Relaxed point defects in BeZn3Te4 (Pmn21)

Each is one defect in a periodic cell, named by the atoms that it adds and removes. Nearby atoms may have rearranged, and its site needn't be the most stable one. Unless it was free, the lattice is the bulk crystal's, which may come from another functional.

P in place of one Te atom (Be6PTe23Zn18, charge +1), relaxed in r2SCAN+rVV10:
48
Lattice="0 7.2823 -6.9398 8.4097 0 -6.9398 -8.4097 -7.2823 -6.9398" pbc="T T T"
Te 0.11 1.125 -18.085
Be -0.001 -1.177 -17.347
Zn 2.262 2.43 -17.133
Te 0.049 -1.273 -14.875
P 2.933 2.562 -14.864
Te -4.22 -1.108 -14.745
Zn -2.111 -2.425 -13.873
Be -4.237 1.187 -13.947
Zn 6.188 5.023 -13.858
Zn 0.011 -6.136 -13.812
Zn 2.148 -2.485 -13.833
Be 3.955 1.055 -13.793
Zn -0.468 0.907 -13.636
Te -4.231 1.2 -11.514
Te -4.18 -5.994 -11.43
Te 4.195 1.251 -11.411
Te 1.999 4.898 -11.292
Te 6.416 4.946 -11.252
Te -6.423 -2.373 -11.212
Te -1.991 -2.382 -11.239
Te 2.026 -2.405 -11.222
Te -0.029 1.084 -11.101
Zn -2.209 2.447 -10.506
Zn -6.308 -4.857 -10.401
Zn -2.044 -4.875 -10.425
Be 0.018 -1.266 -10.407
Zn -4.2 -1.184 -10.434
Zn 4.18 -1.15 -10.38
Zn 2.121 2.456 -10.424
Zn 6.306 2.46 -10.447
Zn 4.186 6.126 -10.446
Te 0.081 -1.473 -7.961
Te -0.045 5.999 -7.951
Te -2.897 2.637 -7.944
Te -6.238 -4.944 -7.783
Te -2.251 -4.888 -7.786
Te -4.216 -1.133 -7.795
Te 4.139 -0.916 -7.765
Te 6.259 2.381 -7.795
Te 2.223 2.457 -7.793
Zn 2.292 -2.654 -6.989
Zn -2.118 -2.396 -6.893
Be 4.236 1.342 -6.945
Zn 2.072 4.923 -6.882
Zn 0.549 0.776 -6.803
Te -2.016 -2.336 -4.297
Te 0.004 1.057 -4.305
Be 0 -1.237 -3.476

P in place of one Te atom (Be12PTe47Zn36, charge -1), relaxed in r2SCAN+rVV10:
96
Lattice="8.4097 7.2823 -6.9398 -8.4097 7.2823 -6.9398 0 14.5646 6.9398" pbc="T T T"
Te -1.985 12.238 -11.244
Te 1.98 12.238 -11.246
P 0.002 15.586 -11.22
Be -0.004 13.581 -10.5
Zn -1.833 16.789 -10.499
Zn 1.836 16.788 -10.498
Be -0.002 20.591 -10.437
Te 0.002 13.344 -8.001
Te 0.001 20.594 -7.969
Te -2.195 9.67 -7.772
Te 2.205 9.673 -7.774
Te -4.215 13.489 -7.782
Te 4.218 13.487 -7.781
Te -2.186 16.921 -7.822
Te 2.192 16.923 -7.822
Te -6.252 9.626 -7.728
Te 6.254 9.627 -7.728
Zn -2.095 12.173 -6.951
Be -4.182 15.792 -6.962
Be 4.193 15.792 -6.965
Zn -2.107 19.393 -6.96
Zn 2.108 19.393 -6.96
Be -4.208 8.524 -6.939
Zn 0.008 8.459 -6.94
Be 4.217 8.524 -6.938
Zn -6.293 12.121 -6.906
Zn 6.298 12.122 -6.903
Zn 2.096 12.174 -6.95
Zn 0.005 15.741 -6.936
Zn 0.011 23.005 -6.931
Te -4.245 8.554 -4.487
Te 4.247 8.556 -4.488
Te -4.205 15.795 -4.496
Te 4.206 15.797 -4.499
Te -4.203 23.116 -4.48
Te 4.208 23.115 -4.477
Te -2.007 4.901 -4.29
Te 2.005 4.902 -4.29
Te 0.001 8.357 -4.303
Te -6.425 12.107 -4.281
Te 6.42 12.106 -4.278
Te -2.01 12.192 -4.309
Te 2.006 12.192 -4.309
Te 0.001 15.636 -4.299
Te -2.008 19.461 -4.318
Te 2.005 19.46 -4.318
Te 0.002 22.928 -4.301
Zn -4.214 6.134 -3.483
Be -0.002 6.055 -3.47
Zn 4.209 6.14 -3.484
Zn -2.122 9.695 -3.468
Zn 2.123 9.696 -3.467
Be -0.002 13.335 -3.479
Zn -4.242 13.358 -3.481
Zn 4.235 13.362 -3.48
Zn -6.31 16.97 -3.459
Zn -2.099 16.97 -3.46
Zn 2.101 16.969 -3.458
Zn 6.312 16.97 -3.459
Be -0.001 20.618 -3.487
Zn -4.196 20.688 -3.466
Zn 4.192 20.688 -3.465
Zn -2.086 24.313 -3.466
Zn 2.09 24.313 -3.467
Te 0.003 6.019 -1.011
Te -0.001 13.312 -1.019
Te 0.004 20.597 -1.025
Te -2.196 9.66 -0.828
Te 2.207 9.664 -0.829
Te -4.209 13.496 -0.838
Te 4.212 13.497 -0.837
Te -6.204 16.949 -0.826
Te -2.193 16.941 -0.827
Te 2.206 16.945 -0.826
Te 6.22 16.947 -0.825
Te -4.197 20.782 -0.838
Te 4.203 20.783 -0.837
Zn 0.008 8.439 0.005
Zn -2.118 12.153 0.017
Zn 2.116 12.157 0.015
Zn 0.009 15.726 0.014
Be -4.2 15.796 0.002
Be 4.215 15.797 0
Zn -6.311 19.45 0.012
Zn -2.111 19.438 0.019
Zn 2.116 19.44 0.02
Zn 6.315 19.45 0.012
Zn 0.001 1.131 0.345
Te 0.001 8.344 2.637
Te 0.003 15.637 2.639
Te -2.009 12.19 2.651
Te 2.007 12.19 2.651
Be -0.001 13.346 3.49
Zn -2.08 16.977 3.53
Zn 2.087 16.979 3.529
Te 0.003 13.362 5.941
